Relaxed structures: P-3m1 AgScSe2(10-12) on Pnma BaI2(101)

4 cells of AgScSe2(10-12) on 2 of BaI2(101), with [22-4-3] along [010]; the film is strained by +4.9% and −4.2% in the plane and −0.7% along its normal. The learned potential PET-MAD placed the film on the substrate, for up to three pairs of terminations. DFT then relaxed up to 6 Å on each side of the interface, with the rest of the substrate held and the rest of the film rigid, and the same atoms of each slab alone.

The interface (40 Ag, 24 Ba, 48 I, 40 Sc and 80 Se atoms), relaxed in r2SCAN+rVV10:
232
Lattice="-10.5702 0 0 -5.2851 -13.9117 0 0 0 57.6" pbc="T T F"
I -9.253 -0.539 7.29
I -3.968 -0.539 7.29
I -9.247 -6.69 7.65
I -3.962 -6.69 7.65
Ba -11.889 -8.698 8.266
Ba -6.604 -8.698 8.266
I -11.893 -3.857 9.084
I -6.608 -3.857 9.084
I -14.53 -10.745 9.181
I -9.245 -10.745 9.181
Ba -6.614 -0.439 9.381
Ba -1.329 -0.439 9.381
Ba -9.251 -4.843 11.075
Ba -3.965 -4.843 11.075
I -11.891 -7.739 11.41
I -6.606 -7.739 11.41
I -9.25 -1.294 11.755
I -3.965 -1.294 11.755
I -11.889 -12.034 12.118
I -6.604 -12.034 12.118
Ba -9.249 -9.919 12.818
Ba -3.964 -9.919 12.818
I -11.891 -3.99 13.219
I -6.606 -3.99 13.219
I -9.249 -6.77 14.223
I -3.964 -6.77 14.223
Ba -6.606 -0.841 14.625
Ba -1.321 -0.841 14.625
I -14.534 -12.576 15.18
I -9.249 -12.576 15.18
I -11.891 -9.453 15.809
I -6.606 -9.453 15.809
I -9.249 -2.801 16.175
I -3.964 -2.801 16.175
Ba -11.891 -5.827 16.262
Ba -6.606 -5.827 16.262
Ba -14.534 -10.62 18.02
Ba -9.249 -10.62 18.02
I -11.892 -13.646 18.107
I -6.606 -13.646 18.107
I -9.249 -6.995 18.473
I -3.964 -6.995 18.473
I -11.891 -3.872 19.102
I -6.606 -3.872 19.102
Ba -9.249 -1.695 19.657
Ba -3.964 -1.695 19.657
I -11.891 -9.678 20.058
I -6.606 -9.678 20.058
I -14.534 -12.458 21.063
I -9.249 -12.458 21.063
Ba -11.891 -6.529 21.464
Ba -6.606 -6.529 21.464
I -9.254 -4.418 21.872
I -6.542 -1.145 22.183
I -4 -4.37 22.382
I -1.054 -1.251 22.747
I -3.944 -8.643 22.877
I -9.398 -8.74 22.962
Ba -6.559 -11.549 23.184
Ba -11.862 -11.591 23.283
Ba -8.591 -2.383 24.512
I -11.735 -5.604 24.778
I -7.144 -5.572 24.936
I -8.95 -12.561 25.539
I -14.391 -13.018 25.575
Ba -2.516 -2.264 25.71
Ba -4.099 -6.866 25.841
I -6.526 -9.355 25.912
Ba -9.569 -7.843 26.291
I -5.749 -1.942 26.282
I -12.515 -9.607 26.39
I -10.204 -3.409 27.248
Se -3.534 -4.38 28.473
Ag -13.754 -12.784 28.604
Se -2.291 -0.957 28.642
Se -6.001 -11.588 28.71
Se -4.612 -7.854 28.765
Se -8.042 -6.679 28.826
Se -9.437 -9.97 28.934
Sc -8.539 -12.468 28.998
Sc -6.902 -9.142 28.982
Sc -4.727 -1.973 29.111
Se -11.109 -13.386 29.202
Ag -9.207 -1.736 29.154
Ag -12.009 -9.333 29.268
Sc -5.767 -5.472 29.293
Se -7.021 -3.198 29.591
Ag -10.191 -5.742 29.796
Se -12.209 -7.088 30.937
Se -13.595 -10.621 30.969
Se -10.948 -3.523 31.005
Se -9.661 -0.07 31.004
Ag -10.783 -11.565 31.187
Ag -9.286 -8.283 31.17
Sc -2.748 -4.636 31.237
Sc -5.526 -11.608 31.291
Sc -4.071 -8.193 31.316
Sc -1.572 -1.142 31.264
Ag -6.698 -1.042 31.318
Ag -7.945 -4.784 31.493
Se -8.024 -12.639 31.629
Se -6.593 -9.172 31.635
Se -3.964 -2.261 31.665
Se -5.172 -5.754 31.767
Se -11.89 -13.161 33.343
Se -10.558 -9.698 33.273
Se -9.236 -6.256 33.284
Se -7.927 -2.715 33.353
Ag -7.741 -10.752 33.641
Sc -13.031 -10.749 33.638
Sc -11.71 -7.271 33.638
Ag -6.419 -7.274 33.641
Sc -10.388 -3.793 33.638
Ag -5.098 -3.796 33.641
Sc -9.067 -0.315 33.638
Ag -3.777 -0.318 33.641
Se -4.928 -11.815 33.965
Se -3.606 -8.336 33.965
Se -2.285 -4.859 33.965
Se -0.964 -1.381 33.965
Se -8.866 -12.307 35.649
Se -7.545 -8.829 35.649
Se -6.224 -5.351 35.649
Se -4.902 -1.874 35.649
Sc -11.331 -13.376 35.976
Ag -6.041 -13.378 35.979
Sc -10.01 -9.898 35.976
Ag -4.72 -9.9 35.979
Sc -8.689 -6.42 35.976
Ag -3.399 -6.422 35.979
Sc -7.367 -2.942 35.976
Ag -2.077 -2.944 35.979
Se -12.477 -10.963 36.303
Se -11.156 -7.485 36.303
Se -9.834 -4.007 36.303
Se -8.513 -0.529 36.303
Se -5.846 -11.456 37.987
Se -4.524 -7.978 37.987
Se -3.203 -4.5 37.987
Se -1.882 -1.022 37.987
Ag -13.591 -12.527 38.317
Sc -8.31 -12.524 38.314
Ag -12.269 -9.049 38.317
Sc -6.989 -9.046 38.314
Ag -10.948 -5.571 38.317
Sc -5.668 -5.568 38.314
Ag -9.627 -2.093 38.317
Sc -4.347 -2.09 38.314
Se -10.777 -13.589 38.641
Se -9.456 -10.112 38.641
Se -8.135 -6.634 38.641
Se -6.814 -3.156 38.641
Se -13.395 -10.604 40.325
Se -12.074 -7.127 40.325
Se -10.752 -3.649 40.325
Se -9.431 -0.171 40.325
Ag -10.57 -11.675 40.655
Sc -5.29 -11.673 40.652
Ag -9.248 -8.197 40.655
Sc -3.968 -8.195 40.652
Ag -7.927 -4.72 40.655
Sc -2.647 -4.717 40.652
Ag -6.606 -1.242 40.655
Sc -1.326 -1.239 40.652
Se -7.756 -12.738 40.979
Se -6.435 -9.26 40.979
Se -5.114 -5.782 40.979
Se -3.793 -2.304 40.979
Se -11.695 -13.231 42.663
Se -10.374 -9.753 42.663
Se -9.053 -6.275 42.663
Se -7.731 -2.797 42.663
Sc -12.839 -10.821 42.99
Ag -7.549 -10.824 42.993
Sc -11.518 -7.343 42.99
Ag -6.228 -7.346 42.993
Sc -10.197 -3.865 42.99
Ag -4.906 -3.868 42.993
Sc -8.875 -0.388 42.99
Ag -3.585 -0.39 42.993
Se -4.736 -11.887 43.317
Se -3.414 -8.409 43.317
Se -2.093 -4.931 43.317
Se -0.772 -1.453 43.317
Se -8.675 -12.38 45.001
Se -7.353 -8.902 45.001
Se -6.032 -5.424 45.001
Se -4.711 -1.946 45.001
Ag -5.849 -13.45 45.331
Sc -11.139 -13.448 45.328
Sc -9.818 -9.97 45.328
Ag -4.528 -9.972 45.331
Sc -8.497 -6.492 45.328
Ag -3.207 -6.494 45.331
Sc -7.176 -3.014 45.328
Ag -1.886 -3.017 45.331
Se -12.285 -11.035 45.655
Se -10.964 -7.557 45.655
Se -9.642 -4.079 45.655
Se -8.321 -0.601 45.655
Se -5.646 -11.543 47.274
Se -4.325 -8.065 47.274
Se -3.004 -4.587 47.274
Se -1.683 -1.109 47.274
Sc -8.097 -12.607 47.735
Ag -13.573 -12.537 47.731
Ag -12.252 -9.059 47.731
Sc -6.776 -9.129 47.735
Sc -5.454 -5.651 47.735
Ag -10.931 -5.581 47.731
Sc -4.133 -2.173 47.735
Ag -9.609 -2.103 47.731
Se -10.547 -13.665 47.953
Se -9.226 -10.187 47.953
Se -7.905 -6.709 47.953
Se -6.583 -3.231 47.953
Ag -11.152 -11.444 49.245
Ag -9.831 -7.966 49.245
Ag -8.509 -4.488 49.245
Ag -7.188 -1.01 49.245
Sc -5.242 -11.697 49.858
Sc -3.921 -8.219 49.858
Sc -2.6 -4.741 49.858
Sc -1.278 -1.263 49.858
Se -13.382 -10.626 50.035
Se -12.06 -7.148 50.035
Se -10.739 -3.67 50.035
Se -9.418 -0.193 50.035
Se -7.577 -12.797 50.315
Se -6.255 -9.319 50.315
Se -4.934 -5.841 50.315
Se -3.613 -2.363 50.315

The strained slab of P-3m1 AgScSe2(10-12) alone (40 Ag, 40 Sc and 80 Se atoms), relaxed in r2SCAN+rVV10:
160
Lattice="-10.5702 0 0 -5.2851 -13.9117 0 0 0 35.84" pbc="T T F"
Se -5.98 -11.409 7.101
Se -4.657 -7.933 7.1
Se -3.336 -4.453 7.1
Se -2.017 -0.973 7.1
Se -10.747 -13.577 7.342
Se -9.423 -10.099 7.334
Se -8.1 -6.622 7.336
Se -6.779 -3.146 7.33
Sc -8.317 -12.511 7.549
Sc -6.994 -9.034 7.547
Sc -5.672 -5.557 7.546
Sc -4.352 -2.078 7.547
Ag -12.962 -12.78 8.205
Ag -11.632 -9.301 8.21
Ag -10.306 -5.826 8.218
Ag -8.982 -2.352 8.219
Se -13.612 -10.535 9.449
Se -12.292 -7.057 9.45
Se -10.971 -3.578 9.45
Se -9.65 -0.102 9.45
Ag -10.573 -11.691 9.615
Ag -9.247 -8.218 9.617
Ag -7.923 -4.738 9.619
Ag -6.604 -1.252 9.616
Sc -5.478 -11.601 9.687
Sc -4.157 -8.123 9.687
Sc -2.835 -4.645 9.687
Sc -1.516 -1.167 9.687
Se -7.936 -12.658 10.135
Se -6.614 -9.181 10.134
Se -5.293 -5.703 10.134
Se -3.973 -2.225 10.134
Se -11.857 -13.184 11.718
Se -10.536 -9.707 11.717
Se -9.214 -6.229 11.718
Se -7.893 -2.751 11.717
Sc -13.005 -10.756 12.079
Ag -7.715 -10.759 12.083
Sc -11.684 -7.278 12.079
Ag -6.394 -7.281 12.083
Sc -10.362 -3.8 12.079
Ag -5.072 -3.803 12.083
Sc -9.041 -0.323 12.079
Ag -3.751 -0.325 12.083
Se -4.902 -11.822 12.406
Se -3.58 -8.344 12.406
Se -2.259 -4.866 12.406
Se -0.938 -1.388 12.406
Se -8.84 -12.315 14.09
Se -7.519 -8.836 14.09
Se -6.198 -5.359 14.09
Se -4.876 -1.881 14.09
Sc -11.305 -13.383 14.417
Ag -6.015 -13.385 14.421
Sc -9.984 -9.905 14.417
Ag -4.694 -9.907 14.421
Sc -8.663 -6.427 14.417
Ag -3.373 -6.429 14.421
Ag -2.051 -2.951 14.421
Sc -7.341 -2.949 14.417
Se -12.451 -10.97 14.745
Se -11.13 -7.492 14.745
Se -9.808 -4.014 14.745
Se -8.487 -0.536 14.745
Se -5.819 -11.463 16.428
Se -4.498 -7.985 16.428
Se -3.177 -4.507 16.428
Se -1.856 -1.029 16.428
Ag -13.565 -12.534 16.759
Sc -8.284 -12.531 16.755
Ag -12.243 -9.056 16.759
Sc -6.963 -9.053 16.755
Ag -10.922 -5.578 16.759
Sc -5.642 -5.575 16.755
Ag -9.601 -2.1 16.759
Sc -4.321 -2.098 16.755
Se -10.751 -13.597 17.082
Se -9.43 -10.119 17.082
Se -8.109 -6.641 17.082
Se -6.788 -3.163 17.082
Se -13.369 -10.612 18.766
Se -12.048 -7.134 18.766
Se -10.726 -3.656 18.766
Se -9.405 -0.178 18.766
Ag -10.544 -11.682 19.096
Sc -5.264 -11.68 19.093
Ag -9.222 -8.204 19.096
Sc -3.942 -8.202 19.093
Ag -7.901 -4.727 19.096
Sc -2.621 -4.724 19.093
Ag -6.58 -1.249 19.096
Sc -1.3 -1.246 19.093
Se -7.731 -12.745 19.421
Se -6.409 -9.267 19.421
Se -5.088 -5.789 19.421
Se -3.767 -2.311 19.421
Se -11.669 -13.238 21.104
Se -10.348 -9.76 21.104
Se -9.027 -6.282 21.104
Se -7.705 -2.804 21.104
Sc -12.813 -10.828 21.431
Ag -7.523 -10.831 21.435
Sc -11.492 -7.351 21.431
Ag -6.202 -7.353 21.435
Sc -10.171 -3.873 21.431
Ag -4.88 -3.875 21.435
Sc -8.849 -0.395 21.431
Ag -3.559 -0.397 21.435
Se -4.71 -11.894 21.759
Se -3.388 -8.416 21.759
Se -2.067 -4.938 21.759
Se -0.746 -1.46 21.759
Se -8.649 -12.387 23.442
Se -7.327 -8.909 23.442
Se -6.006 -5.431 23.442
Se -4.685 -1.953 23.442
Sc -11.114 -13.455 23.769
Ag -5.823 -13.457 23.773
Sc -9.792 -9.977 23.769
Ag -4.502 -9.979 23.773
Sc -8.471 -6.499 23.769
Ag -3.181 -6.502 23.773
Sc -7.15 -3.021 23.769
Ag -1.86 -3.024 23.773
Se -12.259 -11.042 24.096
Se -10.938 -7.564 24.096
Se -9.616 -4.086 24.096
Se -8.295 -0.609 24.096
Se -5.62 -11.55 25.715
Se -4.299 -8.072 25.715
Se -2.978 -4.594 25.715
Se -1.657 -1.116 25.715
Sc -8.071 -12.614 26.176
Ag -13.547 -12.544 26.172
Ag -12.226 -9.066 26.172
Sc -6.75 -9.136 26.176
Sc -5.428 -5.658 26.176
Ag -10.905 -5.588 26.172
Sc -4.107 -2.18 26.176
Ag -9.583 -2.11 26.172
Se -10.521 -13.672 26.394
Se -9.2 -10.194 26.394
Se -7.879 -6.716 26.394
Se -6.558 -3.238 26.394
Ag -11.126 -11.451 27.686
Ag -9.805 -7.973 27.686
Ag -8.483 -4.495 27.686
Ag -7.162 -1.017 27.686
Sc -5.216 -11.704 28.299
Sc -3.895 -8.226 28.299
Sc -2.574 -4.748 28.299
Sc -1.252 -1.27 28.299
Se -13.356 -10.633 28.476
Se -12.034 -7.156 28.476
Se -10.713 -3.678 28.476
Se -9.392 -0.2 28.476
Se -7.551 -12.804 28.756
Se -6.229 -9.326 28.756
Se -4.908 -5.848 28.756
Se -3.587 -2.37 28.756

The interface (40 Ag, 24 Ba, 48 I, 40 Sc and 80 Se atoms), relaxed in r2SCAN+rVV10:
232
Lattice="-10.5702 0 0 -5.2851 -13.9117 0 0 0 57.6" pbc="T T F"
I -11.854 -12.353 6.706
I -6.569 -12.353 6.706
I -9.25 -7.056 8.094
I -3.965 -7.056 8.094
Ba -11.89 -9.307 8.267
Ba -6.605 -9.307 8.267
I -11.895 -3.597 9.203
I -6.609 -3.597 9.203
I -14.526 -11.186 9.675
I -9.241 -11.186 9.675
Ba -6.621 -0.096 9.666
Ba -1.336 -0.096 9.666
Ba -9.251 -4.946 11.162
Ba -3.966 -4.946 11.162
I -11.89 -7.919 11.443
I -6.605 -7.919 11.443
I -9.256 -1.276 11.706
I -3.971 -1.276 11.706
I -11.89 -12.089 12.508
I -6.605 -12.089 12.508
Ba -9.249 -9.919 13.002
Ba -3.964 -9.919 13.002
I -11.891 -3.99 13.403
I -6.606 -3.99 13.403
I -9.249 -6.77 14.408
I -3.964 -6.77 14.408
Ba -6.606 -0.841 14.809
Ba -1.321 -0.841 14.809
I -14.534 -12.576 15.364
I -9.249 -12.576 15.364
I -11.891 -9.453 15.993
I -6.606 -9.453 15.993
Ba -11.891 -5.827 16.446
Ba -6.606 -5.827 16.446
I -9.249 -2.801 16.359
I -3.964 -2.801 16.359
Ba -14.534 -10.62 18.204
Ba -9.249 -10.62 18.204
I -11.892 -13.646 18.291
I -6.606 -13.646 18.291
I -9.249 -6.995 18.657
I -3.964 -6.995 18.657
I -11.891 -3.872 19.286
I -6.606 -3.872 19.286
Ba -9.249 -1.695 19.841
Ba -3.964 -1.695 19.841
I -11.891 -9.678 20.243
I -6.606 -9.678 20.243
I -14.534 -12.458 21.247
I -9.249 -12.458 21.247
Ba -11.891 -6.529 21.648
Ba -6.606 -6.529 21.648
I -3.989 -4.41 22.243
I -9.288 -4.316 22.297
I -1.236 -1.155 22.451
I -6.397 -1.27 23.022
I -9.319 -8.721 23.201
I -4.12 -8.626 23.221
Ba -11.857 -11.569 23.405
Ba -6.568 -11.562 23.433
Ba -3.364 -2.167 24.773
I -6.948 -5.596 24.984
I -12.092 -5.488 25.137
I -14.372 -12.798 25.562
I -9.179 -12.761 25.588
Ba -8.042 -2.274 25.926
I -12.248 -9.496 26.385
Ba -9.476 -7.368 26.37
Ba -4.258 -7.17 26.401
I -6.833 -9.541 26.75
I -11.234 -2.02 26.833
I -5.029 -3.532 27.4
Se -9.013 -4.744 29.005
Se -7.758 -1.298 29.114
Se -11.464 -11.914 29.196
Se -10.113 -8.24 29.288
Se -2.978 -7.005 29.286
Sc -12.454 -9.493 29.441
Ag -8.491 -12.981 29.607
Sc -13.978 -12.804 29.625
Se -4.373 -10.355 29.604
Sc -10.176 -2.332 29.6
Ag -6.984 -9.634 29.656
Ag -4.236 -2.274 29.716
Se -5.942 -13.738 29.808
Sc -11.253 -5.828 29.788
Se -1.93 -3.541 30.072
Ag -5.026 -6.223 30.52
Se -8.483 -10.929 31.493
Se -7.153 -7.461 31.476
Se -5.858 -3.908 31.488
Se -4.577 -0.471 31.528
Sc -8.245 -5.003 31.722
Sc -10.976 -11.966 31.788
Ag -5.588 -11.862 31.756
Ag -4.181 -8.727 31.782
Sc -9.596 -8.533 31.838
Sc -7.05 -1.526 31.75
Ag -1.576 -1.45 31.864
Ag -2.785 -5.116 32.039
Se -12.077 -9.539 32.144
Se -13.441 -13.022 32.198
Se -9.44 -2.622 32.178
Se -10.676 -6.102 32.279
Se -5.488 -10.054 33.839
Se -4.151 -6.61 33.802
Se -6.809 -13.515 33.856
Se -2.849 -3.072 33.879
Ag -13.231 -11.109 34.162
Sc -7.951 -11.107 34.159
Ag -11.91 -7.631 34.162
Sc -6.629 -7.629 34.159
Ag -10.588 -4.154 34.162
Sc -5.308 -4.151 34.159
Ag -9.267 -0.676 34.162
Sc -3.987 -0.673 34.159
Se -10.417 -12.172 34.486
Se -9.096 -8.694 34.486
Se -7.775 -5.216 34.486
Se -6.454 -1.738 34.486
Se -14.356 -12.665 36.169
Se -13.035 -9.187 36.169
Se -11.714 -5.709 36.169
Se -10.392 -2.231 36.169
Ag -11.531 -13.736 36.5
Sc -6.251 -13.733 36.497
Ag -10.21 -10.258 36.5
Sc -4.93 -10.255 36.497
Ag -8.889 -6.78 36.5
Sc -3.608 -6.777 36.497
Ag -7.567 -3.302 36.5
Sc -2.287 -3.3 36.497
Se -7.397 -11.321 36.824
Se -6.075 -7.843 36.824
Se -4.754 -4.365 36.824
Se -3.433 -0.887 36.824
Se -11.335 -11.813 38.508
Se -10.014 -8.336 38.508
Se -8.693 -4.858 38.508
Se -7.372 -1.38 38.508
Sc -13.8 -12.882 38.835
Ag -8.51 -12.884 38.838
Sc -12.479 -9.404 38.835
Ag -7.189 -9.406 38.838
Sc -11.158 -5.926 38.835
Ag -5.868 -5.928 38.838
Ag -4.546 -2.451 38.838
Sc -9.837 -2.448 38.835
Se -4.376 -10.469 39.162
Se -3.055 -6.991 39.162
Se -1.733 -3.513 39.162
Se -0.412 -0.035 39.162
Se -8.315 -10.962 40.846
Se -6.993 -7.484 40.846
Se -5.672 -4.006 40.846
Se -4.351 -0.528 40.846
Sc -10.78 -12.03 41.173
Ag -5.489 -12.033 41.176
Sc -9.458 -8.552 41.173
Ag -4.168 -8.555 41.176
Sc -8.137 -5.074 41.173
Ag -2.847 -5.077 41.176
Sc -6.816 -1.597 41.173
Ag -1.526 -1.599 41.176
Se -13.246 -13.096 41.5
Se -11.925 -9.618 41.5
Se -10.604 -6.14 41.5
Se -9.283 -2.662 41.5
Se -6.615 -13.589 43.184
Se -5.294 -10.111 43.184
Se -3.973 -6.633 43.184
Se -2.651 -3.155 43.184
Ag -13.039 -11.181 43.514
Sc -7.759 -11.179 43.511
Ag -11.718 -7.704 43.514
Sc -6.438 -7.701 43.511
Ag -10.396 -4.226 43.514
Sc -5.116 -4.223 43.511
Ag -9.075 -0.748 43.514
Sc -3.795 -0.745 43.511
Se -10.226 -12.244 43.838
Se -8.904 -8.766 43.838
Se -7.583 -5.288 43.838
Se -6.262 -1.81 43.838
Se -14.165 -12.737 45.521
Se -12.843 -9.259 45.521
Se -11.522 -5.781 45.521
Se -10.201 -2.303 45.521
Sc -6.059 -13.805 45.849
Sc -4.738 -10.328 45.849
Sc -3.417 -6.849 45.849
Sc -2.095 -3.372 45.849
Ag -11.339 -13.808 45.852
Ag -10.018 -10.33 45.852
Ag -8.697 -6.852 45.852
Ag -7.375 -3.374 45.852
Se -7.205 -11.393 46.176
Se -5.884 -7.915 46.176
Se -4.562 -4.437 46.176
Se -3.241 -0.959 46.176
Se -11.136 -11.9 47.795
Se -9.815 -8.422 47.795
Se -8.494 -4.944 47.795
Se -7.173 -1.466 47.795
Sc -13.587 -12.965 48.256
Ag -8.493 -12.894 48.252
Sc -12.266 -9.487 48.256
Ag -7.172 -9.416 48.252
Sc -10.944 -6.009 48.256
Ag -5.85 -5.938 48.252
Sc -9.623 -2.531 48.256
Ag -4.529 -2.461 48.252
Se -4.146 -10.544 48.474
Se -2.825 -7.066 48.474
Se -1.503 -3.588 48.474
Se -0.182 -0.11 48.474
Ag -6.072 -11.802 49.766
Ag -4.75 -8.324 49.766
Ag -3.429 -4.846 49.766
Ag -2.108 -1.368 49.766
Sc -10.732 -12.055 50.379
Sc -9.411 -8.577 50.379
Sc -8.09 -5.099 50.379
Sc -6.768 -1.621 50.379
Se -8.301 -10.984 50.556
Se -6.98 -7.506 50.556
Se -5.659 -4.028 50.556
Se -4.338 -0.55 50.556
Se -13.066 -13.155 50.836
Se -11.745 -9.677 50.836
Se -10.424 -6.199 50.836
Se -9.103 -2.721 50.836

The interface (40 Ag, 24 Ba, 48 I, 40 Sc and 80 Se atoms), relaxed in r2SCAN+rVV10:
232
Lattice="-10.5702 0 0 -5.2851 -13.9117 0 0 0 60.48" pbc="T T F"
I -11.887 -12.879 7.428
I -6.602 -12.879 7.428
Ba -14.532 -13.623 9.438
Ba -9.247 -13.623 9.438
I -6.615 -2.525 9.774
I -1.33 -2.525 9.774
I -11.901 -6.668 10.568
I -6.616 -6.668 10.568
Ba -9.262 -4.363 11.349
Ba -3.977 -4.363 11.349
I -11.892 -12.062 11.513
I -6.606 -12.062 11.513
I -9.249 -1.107 12.695
I -3.964 -1.107 12.695
Ba -11.895 -9.08 13.192
Ba -6.61 -9.08 13.192
I -9.253 -6.935 13.659
I -3.968 -6.935 13.659
I -11.891 -3.765 14.258
I -6.606 -3.765 14.258
I -14.534 -11.025 14.624
I -9.249 -11.025 14.624
Ba -6.606 -0.14 14.711
Ba -1.321 -0.14 14.711
Ba -9.249 -4.932 16.468
Ba -3.964 -4.932 16.468
I -11.891 -7.958 16.555
I -6.606 -7.958 16.555
I -9.249 -1.307 16.921
I -3.964 -1.307 16.921
I -11.891 -12.095 17.551
I -6.606 -12.095 17.551
Ba -9.249 -9.919 18.106
Ba -3.964 -9.919 18.106
I -11.891 -3.99 18.507
I -6.606 -3.99 18.507
I -9.249 -6.77 19.511
I -3.964 -6.77 19.511
Ba -6.606 -0.841 19.913
Ba -1.321 -0.841 19.913
I -14.534 -12.576 20.468
I -9.249 -12.576 20.468
I -11.891 -9.453 21.097
I -6.606 -9.453 21.097
I -9.249 -2.801 21.463
I -3.964 -2.801 21.463
Ba -11.891 -5.827 21.55
Ba -6.606 -5.827 21.55
Ba -14.534 -10.62 23.308
Ba -9.249 -10.62 23.308
I -11.892 -13.646 23.395
I -6.606 -13.646 23.395
I -9.345 -6.965 23.711
I -3.843 -6.994 23.769
I -11.952 -3.841 24.426
I -6.627 -3.97 24.543
Ba -9.272 -1.794 24.86
Ba -4.003 -1.73 24.852
I -6.641 -9.442 25.425
I -11.776 -9.705 25.564
I -14.66 -12.527 25.976
I -8.948 -12.612 26.424
Ba -12.099 -6.426 26.735
Ba -6.697 -6.377 27.219
I -9.47 -4.317 27.589
I -4.023 -4.196 27.626
Ba -6.035 -11.322 28.525
I -3.954 -8.535 28.485
Ba -11.163 -11.361 28.7
I -8.818 -8.766 28.96
I -13.734 -13.413 29.215
I -1.975 -0.357 29.594
Se -7.407 -4.245 31.152
Se -10.746 -13.398 31.399
Se -12.104 -10.015 31.4
Se -2.709 -6.38 31.37
Se -4.051 -2.901 31.448
Ag -7.442 -12.408 31.842
Se -5.066 -11.177 31.775
Sc -3.835 -8.734 31.752
Sc -5.051 -5.282 31.849
Ag -0.907 -1.759 31.819
Sc -13.234 -12.453 31.927
Ag -8.719 -8.704 31.902
Se -6.263 -7.665 31.879
Sc -6.443 -1.897 31.902
Se -8.972 -1.004 32.373
Ag -9.41 -4.958 32.525
Se -8.932 -10.776 33.641
Se -10.256 -7.294 33.676
Se -11.56 -3.805 33.686
Se -2.365 -0.337 33.779
Ag -6.08 -9.64 33.92
Sc -10.089 -13.159 34.007
Ag -15.479 -13.12 33.987
Sc -11.411 -9.721 33.985
Sc -12.706 -6.228 33.959
Ag -7.258 -6.235 33.986
Sc -3.447 -2.754 33.992
Ag -8.494 -2.768 34.246
Se -3.294 -8.643 34.36
Se -4.622 -5.168 34.427
Se -5.88 -1.689 34.45
Se -12.548 -12.116 34.457
Se -5.931 -11.605 36.02
Se -7.256 -8.162 36.037
Se -8.546 -4.706 36.025
Se -9.917 -1.192 36.107
Ag -13.679 -10.573 36.372
Sc -8.399 -10.576 36.368
Sc -9.72 -7.098 36.368
Ag -4.43 -7.096 36.372
Sc -11.041 -3.62 36.368
Ag -5.751 -3.618 36.372
Ag -7.072 -0.14 36.372
Sc -1.792 -0.142 36.368
Se -9.544 -12.989 36.696
Se -10.866 -9.511 36.696
Se -12.187 -6.033 36.696
Se -2.938 -2.555 36.696
Se -13.483 -12.496 38.379
Se -4.234 -9.018 38.379
Se -5.556 -5.54 38.379
Se -6.877 -2.062 38.379
Ag -10.658 -11.425 38.71
Sc -5.378 -11.428 38.706
Ag -11.979 -7.947 38.71
Sc -6.699 -7.95 38.706
Sc -8.02 -4.472 38.706
Ag -2.73 -4.469 38.71
Sc -9.342 -0.994 38.706
Ag -4.052 -0.991 38.71
Se -6.524 -13.84 39.034
Se -7.845 -10.362 39.034
Se -9.166 -6.884 39.034
Se -10.487 -3.406 39.034
Se -10.462 -13.347 40.717
Se -11.784 -9.869 40.717
Se -2.535 -6.391 40.717
Se -3.856 -2.913 40.717
Sc -12.927 -12.279 41.044
Ag -7.637 -12.276 41.048
Ag -8.959 -8.799 41.048
Sc -3.678 -8.801 41.044
Ag -10.28 -5.321 41.048
Sc -5 -5.323 41.044
Sc -6.321 -1.845 41.044
Ag -1.031 -1.843 41.048
Se -4.824 -11.214 41.372
Se -6.145 -7.736 41.372
Se -7.467 -4.258 41.372
Se -8.788 -0.78 41.372
Se -8.763 -10.721 43.055
Se -10.084 -7.243 43.055
Se -11.405 -3.765 43.055
Se -2.156 -0.287 43.055
Ag -15.187 -13.128 43.386
Sc -9.907 -13.13 43.382
Sc -11.228 -9.652 43.382
Ag -5.938 -9.65 43.386
Sc -12.549 -6.175 43.382
Ag -7.259 -6.172 43.386
Ag -8.58 -2.694 43.386
Sc -3.3 -2.697 43.382
Se -12.373 -12.065 43.71
Se -13.695 -8.587 43.71
Se -4.446 -5.109 43.71
Se -5.767 -1.631 43.71
Se -5.742 -11.572 45.393
Se -7.063 -8.094 45.393
Se -8.385 -4.616 45.393
Se -9.706 -1.139 45.393
Ag -13.487 -10.501 45.724
Sc -8.207 -10.504 45.72
Sc -9.528 -7.026 45.72
Ag -4.238 -7.024 45.724
Sc -10.85 -3.548 45.72
Ag -5.559 -3.546 45.724
Ag -6.881 -0.068 45.724
Sc -1.601 -0.07 45.72
Se -9.353 -12.917 46.048
Se -10.674 -9.439 46.048
Se -11.995 -5.961 46.048
Se -2.746 -2.483 46.048
Se -13.291 -12.424 47.731
Se -4.043 -8.946 47.731
Se -5.364 -5.468 47.731
Se -6.685 -1.99 47.731
Ag -10.466 -11.353 48.062
Sc -5.186 -11.355 48.058
Ag -11.788 -7.875 48.062
Sc -6.507 -7.878 48.058
Sc -7.829 -4.4 48.058
Ag -2.539 -4.397 48.062
Sc -9.15 -0.922 48.058
Ag -3.86 -0.919 48.062
Se -6.332 -13.768 48.386
Se -7.653 -10.29 48.386
Se -8.974 -6.812 48.386
Se -10.296 -3.334 48.386
Se -10.263 -13.261 50.004
Se -11.585 -9.783 50.004
Se -12.906 -6.305 50.004
Se -3.657 -2.827 50.004
Ag -7.62 -12.267 50.461
Sc -12.714 -12.196 50.465
Ag -8.941 -8.789 50.461
Sc -3.465 -8.718 50.465
Ag -10.262 -5.311 50.461
Sc -4.786 -5.24 50.465
Sc -6.107 -1.762 50.465
Ag -1.013 -1.833 50.461
Se -4.594 -11.139 50.683
Se -5.915 -7.661 50.683
Se -7.237 -4.183 50.683
Se -8.558 -0.705 50.683
Ag -5.199 -13.359 51.975
Ag -6.52 -9.881 51.975
Ag -7.841 -6.403 51.975
Ag -9.162 -2.925 51.975
Sc -9.859 -13.106 52.588
Sc -11.18 -9.628 52.588
Sc -12.502 -6.151 52.588
Sc -3.253 -2.672 52.588
Se -8.75 -10.699 52.765
Se -10.071 -7.221 52.765
Se -11.392 -3.743 52.765
Se -2.143 -0.265 52.765
Se -12.193 -12.006 53.045
Se -13.515 -8.528 53.045
Se -4.266 -5.05 53.045
Se -5.587 -1.572 53.045
